Relaxed point defects in AsIO5 (Cc)

Each is one defect in a periodic cell, named by the atoms that it adds and removes. Nearby atoms may have rearranged, and its site needn't be the most stable one. Unless it was free, the lattice is the bulk crystal's, which may come from another functional.

Mn in place of one As atom (As9I10MnO50, atomic moments summing to 1.9 μB), loosely relaxed in r2SCAN:
70
Lattice="-3.4945 7.2959 7.3429 7.4633 3.648 -7.3335 -4.443 7.2959 -7.3616" pbc="T T T"
O 2.499 8.925 -11.615
As 1.274 9.946 -11.037
O 0.064 8.885 -10.504
O 1.432 13.428 -10.512
O 1.859 10.802 -9.684
I -1.573 9.098 -9.221
I 2.372 12.761 -9.199
O 2.902 7.414 -8.684
O -1.031 11.046 -8.69
O -3.17 9.278 -7.914
O 0.769 12.979 -7.909
As 3.476 8.316 -7.354
As -0.468 11.954 -7.36
O -0.295 15.748 -6.87
O 3.652 4.81 -6.839
O 6.233 5.66 -6.775
O -0.316 8.466 -6.837
O 2.266 9.367 -6.808
O -1.682 13.004 -6.822
O -3.887 7.4 -6.028
O 4.062 7.442 -6.011
O 0.113 11.089 -6.007
I -3.343 12.775 -5.557
I 4.567 5.487 -5.513
I 0.622 9.137 -5.525
O 5.127 3.564 -4.99
O 1.168 7.187 -5.024
O -2.788 10.838 -5.019
O 1.185 14.485 -5.018
O 2.951 5.235 -4.25
O -4.965 12.549 -4.28
O -0.988 8.906 -4.236
As 1.721 6.274 -3.692
As -2.221 9.936 -3.687
As 1.744 13.591 -3.688
O 0.496 5.227 -3.169
O -2.083 6.144 -3.174
O 1.936 9.796 -3.153
O -2.051 13.434 -3.182
O 1.916 2.493 -3.149
O -3.441 8.893 -3.148
O 4.523 8.889 -3.103
O 0.539 12.537 -3.133
O -5.57 14.456 -2.373
O -1.659 3.521 -2.337
O 2.309 7.132 -2.35
O -1.636 10.805 -2.341
I -1.142 5.463 -1.869
I -1.12 12.76 -1.866
I 2.856 9.099 -1.839
O -0.593 7.42 -1.358
O -4.555 11.06 -1.354
O 3.453 10.965 -1.261
O -2.748 5.688 -0.571
O 1.235 9.332 -0.563
O -2.738 12.984 -0.585
Mn 0.004 1.024 0
As -0.011 8.31 -0.026
As -3.973 11.963 -0.027
O 0.183 4.78 0.492
O -3.807 8.46 0.511
O -1.213 9.36 0.538
O -5.174 13.023 0.521
O 0.569 7.418 1.311
O -3.383 11.09 1.315
I -2.87 9.143 1.817
I -6.845 12.81 1.773
O -2.33 7.196 2.338
O -4.463 8.922 3.126
As -1.741 6.286 3.655

Mn in place of one As atom (As9I10MnO50, charge -2, atomic moments summing to 3.8 μB), loosely relaxed in r2SCAN:
70
Lattice="-3.4945 7.2959 7.3429 7.4633 3.648 -7.3335 -4.443 7.2959 -7.3616" pbc="T T T"
O 2.528 8.916 -11.58
As 1.266 9.916 -10.998
O 0.111 8.881 -10.427
O 1.388 13.438 -10.445
O 1.924 10.83 -9.69
I 2.379 12.754 -9.178
I -1.809 9.216 -9.148
O 2.979 7.344 -8.657
O -1.093 11.181 -8.657
O 0.822 12.987 -7.848
As 3.489 8.294 -7.321
As -0.464 12.005 -7.315
O 4.119 4.873 -6.996
O -0.416 8.513 -6.875
O 2.209 9.308 -6.873
O -0.344 15.701 -6.857
O -1.62 13.11 -6.734
O 0.101 11.099 -5.993
O -3.924 7.281 -5.946
O 3.987 7.462 -5.932
I 0.552 16.479 -5.56
I 4.724 5.528 -5.469
I 0.573 9.066 -5.542
I -3.295 12.886 -5.532
O 0.953 7.151 -5.089
O 5.186 3.567 -4.963
O -2.729 10.935 -4.997
O 1.127 14.321 -4.927
O 2.649 5.077 -4.656
O -1.045 8.888 -4.255
O -4.932 12.626 -4.279
As 1.649 6.141 -3.847
As -2.228 9.967 -3.69
As 1.775 13.52 -3.626
O 1.961 2.571 -3.274
O 0.33 5.18 -3.291
O 1.926 9.659 -3.255
O -3.487 8.949 -3.201
O 4.55 8.874 -3.17
O -1.891 13.361 -3.165
O -2.171 6.14 -3.116
O 0.689 12.411 -2.918
O 2.326 6.942 -2.546
O -5.621 14.5 -2.356
O -1.638 3.503 -2.285
O -1.603 10.75 -2.312
I -1.128 5.443 -1.901
I 2.892 9.076 -1.907
I -1.036 12.702 -1.788
O -0.577 7.432 -1.359
O 3.469 10.783 -1.41
O -4.499 11.066 -1.385
O 1.083 2.122 -0.808
O 1.248 9.372 -0.608
O -2.706 12.978 -0.572
O -2.716 5.645 -0.512
As 0.007 8.36 -0.061
Mn -0.22 0.979 0.023
As -3.998 12.002 -0.048
O -5.215 13.061 0.416
O 0.262 4.884 0.498
O -1.208 9.399 0.503
O -3.814 8.471 0.552
O -1.025 2.22 1.152
O 0.593 7.504 1.308
O -3.471 11.107 1.31
I -2.861 9.184 1.834
O -2.301 7.246 2.336
O -4.364 8.901 3.221
As -1.734 6.333 3.666

Mn in place of one As atom (As9I10MnO50, charge -4, atomic moments summing to 3.8 μB), loosely relaxed in r2SCAN:
70
Lattice="-3.4945 7.2959 7.3429 7.4633 3.648 -7.3335 -4.443 7.2959 -7.3616" pbc="T T T"
O 2.642 8.966 -11.597
As 1.291 9.871 -11.078
O 0.116 8.841 -10.574
O 1.428 13.425 -10.486
O 1.884 10.816 -9.752
I 2.355 12.725 -9.176
I -1.805 9.253 -8.93
O 2.977 7.335 -8.718
O -0.92 11.226 -8.715
O 0.849 13.054 -7.837
O -3.028 9.892 -7.679
As 3.51 8.259 -7.37
As -0.448 12.052 -7.316
O 3.844 4.774 -6.982
O 2.233 9.268 -6.885
O -0.341 15.88 -6.924
O -0.353 8.407 -6.825
O -1.621 13.088 -6.716
O 6.33 5.714 -6.609
O 4.035 7.404 -6.018
O 0.128 11.07 -6.039
O -3.689 7.39 -5.929
I 4.791 5.413 -5.64
I -3.33 5.636 -5.64
I 0.631 9.045 -5.525
I -3.445 12.795 -5.505
O 5.25 3.493 -5.093
O 1.071 7.144 -5.017
O -2.822 10.843 -4.955
O 1.222 14.247 -5.001
O 2.819 5.097 -4.463
O -0.994 8.876 -4.235
As 1.775 6.165 -3.735
As -2.232 9.899 -3.679
As 1.796 13.425 -3.695
O 1.96 9.643 -3.354
O 0.447 5.172 -3.222
O -2.079 6.037 -3.197
O -1.908 13.334 -3.233
O 1.827 2.474 -3.063
O -3.427 8.841 -3.134
O 4.654 9.189 -3.026
O 0.641 12.372 -3
O -1.581 3.395 -2.355
O 2.368 7 -2.429
O -1.608 10.728 -2.324
I -1.081 5.35 -1.938
I 2.928 9.273 -1.922
I -1.047 12.686 -1.849
O -0.608 7.295 -1.383
O -4.454 11.009 -1.41
O -6.432 14.979 -1.379
O 2.925 11.001 -1.3
O 1.14 9.275 -0.678
O -2.733 12.985 -0.694
O -2.742 5.638 -0.604
Mn 0.175 1.099 -0.27
As -0.031 8.248 -0.089
As -3.947 11.952 -0.063
O -5.17 13.035 0.323
O 0.222 4.851 0.43
O -3.898 8.467 0.548
O -1.296 9.242 0.452
O 0.537 7.437 1.312
O -3.361 11.127 1.27
I -2.857 9.015 1.852
O -2.346 7.218 2.27
O -0.637 5.228 2.871
O -4.374 8.728 3.23
As -1.488 6.568 3.794

Mn in place of one As atom (As9I10MnO50, charge -3, atomic moments summing to 4.7 μB), loosely relaxed in r2SCAN:
70
Lattice="-3.4945 7.2959 7.3429 7.4633 3.648 -7.3335 -4.443 7.2959 -7.3616" pbc="T T T"
O 2.681 8.984 -11.545
As 1.355 9.931 -11.047
O 0.211 8.874 -10.506
O 1.366 13.463 -10.422
O 1.925 10.867 -9.698
I 2.38 12.765 -9.181
I -1.71 9.239 -9.15
O 3.014 7.293 -8.667
O -1.015 11.219 -8.655
O 0.862 13.019 -7.803
As 3.43 8.249 -7.299
As -0.422 12.025 -7.287
O 3.993 4.861 -6.961
O 2.118 9.259 -6.953
O -0.494 8.494 -6.861
O -0.338 15.915 -6.871
O -1.577 13.135 -6.7
O 6.256 5.997 -6.197
O 0.111 11.09 -5.978
O 3.781 7.43 -5.862
O -3.623 7.389 -5.823
I -3.298 5.625 -5.581
I 4.655 5.535 -5.461
I 0.528 9.007 -5.537
I -3.268 12.912 -5.531
O 0.814 7.098 -5.071
O 5.315 3.575 -5.026
O -2.718 10.952 -4.988
O 1.135 14.215 -4.92
O 2.506 5.013 -4.658
O -4.933 12.638 -4.313
O -1.068 8.87 -4.235
As 1.555 6.088 -3.833
As -2.245 9.963 -3.688
As 1.791 13.45 -3.622
O 1.862 9.575 -3.362
O 2.032 2.569 -3.279
O 0.21 5.129 -3.293
O 4.532 8.921 -3.212
O -3.523 8.956 -3.227
O -1.826 13.31 -3.181
O -2.258 6.099 -3.026
O 0.737 12.328 -2.877
O 2.212 6.888 -2.535
O -1.65 3.451 -2.267
O -1.62 10.707 -2.294
O -5.591 14.492 -2.349
I -1.167 5.373 -1.869
I 2.836 9.155 -1.949
I -0.993 12.66 -1.783
O 3.304 10.846 -1.513
O -4.457 11.084 -1.426
O -0.633 7.394 -1.338
O 1.258 2.168 -0.769
O 1.169 9.398 -0.679
O -2.66 12.984 -0.586
O -2.721 5.56 -0.405
As -0.014 8.349 -0.084
As -3.967 12.015 -0.082
Mn -0.169 1.043 0.043
O -5.168 13.105 0.33
O 0.321 4.897 0.486
O -1.221 9.383 0.509
O -3.819 8.464 0.589
O 0.639 7.523 1.275
O -3.498 11.113 1.285
I -2.849 9.191 1.854
O -2.232 7.292 2.332
O -4.3 8.867 3.271
As -1.716 6.351 3.67

Mn in place of one As atom (As9I10MnO50, charge -1, atomic moments summing to 2.9 μB), loosely relaxed in r2SCAN:
70
Lattice="-3.4945 7.2959 7.3429 7.4633 3.648 -7.3335 -4.443 7.2959 -7.3616" pbc="T T T"
O 2.552 8.943 -11.63
As 1.283 9.933 -11.074
O 0.122 8.845 -10.57
O 1.43 13.438 -10.499
O 1.861 10.811 -9.721
I -1.573 9.063 -9.204
I 2.368 12.749 -9.196
O 2.898 7.412 -8.677
O -1.049 11.052 -8.668
O -3.079 9.181 -8.023
O 0.775 12.968 -7.902
As 3.464 8.318 -7.34
As -0.466 11.945 -7.347
O -0.275 15.786 -6.883
O 3.577 4.828 -6.811
O -0.331 8.453 -6.813
O 2.236 9.357 -6.807
O -1.655 13.021 -6.788
O 6.12 5.589 -6.673
O -3.925 7.397 -5.96
O 4.047 7.459 -5.996
O 0.113 11.083 -5.997
I -3.353 5.589 -5.58
I -3.331 12.79 -5.569
I 4.556 5.472 -5.507
I 0.618 9.107 -5.501
O 5.129 3.552 -5.024
O 1.124 7.175 -5.001
O -2.775 10.849 -5.011
O 1.199 14.471 -5.004
O -4.979 12.539 -4.332
O 2.847 5.177 -4.231
O -1.002 8.893 -4.221
As 1.682 6.246 -3.663
As -2.222 9.939 -3.678
As 1.759 13.603 -3.679
O 1.984 2.454 -3.193
O 0.405 5.225 -3.171
O 1.941 9.783 -3.172
O -2.001 13.413 -3.2
O -2.131 6.171 -3.148
O -3.448 8.902 -3.147
O 4.522 8.884 -3.138
O 0.59 12.525 -3.083
O -5.525 14.405 -2.381
O -1.669 3.542 -2.314
O 2.246 7.117 -2.334
O -1.625 10.795 -2.331
I -1.163 5.48 -1.868
I -1.094 12.759 -1.856
I 2.883 9.146 -1.836
O -0.602 7.455 -1.364
O 3.504 10.937 -1.357
O -4.54 11.051 -1.352
O -2.781 5.707 -0.558
O 1.234 9.383 -0.563
O -2.73 12.993 -0.615
Mn -0.024 1.024 -0.009
As 0.001 8.339 -0.042
As -3.97 11.983 -0.039
O 0.225 4.773 0.47
O -3.81 8.487 0.542
O -1.207 9.369 0.545
O -5.16 13.063 0.472
O 0.592 7.425 1.279
O -3.379 11.12 1.311
I -2.856 9.172 1.836
O -2.313 7.224 2.343
O -4.415 8.947 3.175
As -1.733 6.283 3.645

Mn in place of one As atom (As9I10MnO50, charge +1, atomic moments summing to 1 μB), loosely relaxed in r2SCAN:
70
Lattice="-3.4945 7.2959 7.3429 7.4633 3.648 -7.3335 -4.443 7.2959 -7.3616" pbc="T T T"
O 2.504 8.91 -11.62
As 1.313 9.968 -11.04
O 0.074 8.9 -10.538
O 1.419 13.417 -10.495
O 1.901 10.786 -9.671
I -1.488 9.081 -9.267
I 2.376 12.763 -9.187
O 2.89 7.42 -8.696
O -0.943 11.01 -8.734
O 0.782 12.97 -7.879
O -3.142 9.325 -7.836
As 3.445 8.319 -7.36
As -0.467 11.937 -7.379
O 6.222 5.713 -6.907
O -1.721 12.958 -6.892
O -0.273 15.806 -6.87
O 3.67 4.809 -6.83
O -0.345 8.467 -6.831
O 2.239 9.377 -6.828
O 4.002 7.444 -5.996
O -3.969 7.527 -6.043
O 0.075 11.082 -5.999
I -3.359 12.738 -5.568
I 4.535 5.518 -5.489
I 0.595 9.16 -5.532
O 5.164 3.603 -4.976
O 1.142 7.18 -5.013
O -2.814 10.807 -5.033
O 1.182 14.54 -5.025
O -4.97 12.508 -4.287
O 2.981 5.263 -4.229
O -0.983 8.92 -4.221
As 1.717 6.29 -3.693
As -2.237 9.934 -3.686
As 1.73 13.588 -3.691
O -2.066 6.111 -3.179
O 0.473 12.568 -3.209
O -2.118 13.444 -3.164
O 1.909 2.473 -3.124
O 0.557 5.23 -3.091
O -3.448 8.882 -3.147
O 4.539 8.869 -3.068
O 1.964 9.843 -3.147
O 2.348 7.171 -2.357
O -5.526 14.444 -2.395
O -1.652 3.49 -2.346
O -1.674 10.819 -2.341
I 2.85 9.06 -1.863
I -1.153 12.768 -1.876
I -1.153 5.455 -1.84
O -0.615 7.391 -1.348
O -4.581 11.075 -1.332
O 3.536 11.07 -1.233
O -2.752 5.674 -0.557
O 1.237 9.276 -0.59
O -2.728 12.979 -0.551
Mn 0.024 1.113 -0.001
As -0.016 8.282 -0.018
As -3.958 11.946 -0.005
O 0.146 4.752 0.49
O -3.775 8.433 0.48
O -1.196 9.354 0.552
O -5.139 13.001 0.609
O 0.556 7.388 1.315
O -3.359 11.057 1.324
I -2.866 9.115 1.805
I -6.805 12.765 1.81
O -2.352 7.156 2.344
O -4.526 8.913 3.051
As -1.732 6.262 3.653
